Relaxed crystal structures

BaHgCrF4 (I-4m2), relaxed in r2SCAN+U:
{"group": "I-4m2", "cell": {"a": 6.781, "c": 5.738}, "sites": [["Cr", "2a", 0, 0, 0], ["Hg", "2b", 0, 0, 0.5], ["Ba", "2c", 0, 0.5, 0.25], ["F", "8g", 0.2011, 0.2011, 0]]}

In2CrF4 (C2/m), relaxed in r2SCAN+U:
{"group": "C2/m", "cell": {"a": 10.484, "b": 5.608, "c": 5.321, "beta": 117.97}, "sites": [["In", "4i", 0.2226, 0, 0.7367], ["Cr", "2a", 0, 0, 0], ["F", "8j", 0.1124, 0.237, 0.2928]]}

BaHgCrF4 (P4/nmm), relaxed in r2SCAN+U:
{"group": "P4/nmm", "origin": 1, "cell": {"a": 6.471, "c": 7.894}, "sites": [["Ba", "2a", 0, 0, 0], ["Cr", "2c", 0, 0.5, 0.2112], ["Hg", "2c", 0, 0.5, 0.5789], ["F", "8j", 0.2109, 0.7109, 0.1759]]}

BaHgCrF4 (Cccm), relaxed in r2SCAN+U:
{"group": "Cccm", "cell": {"a": 9.575, "b": 6.086, "c": 9.679}, "sites": [["Ba", "4a", 0, 0, 0.25], ["Cr", "4e", 0.25, 0.25, 0], ["Hg", "4f", 0.25, 0.75, 0], ["F", "8l", 0.0504, 0.2045, 0], ["F", "8k", 0.25, 0.25, 0.2002]]}
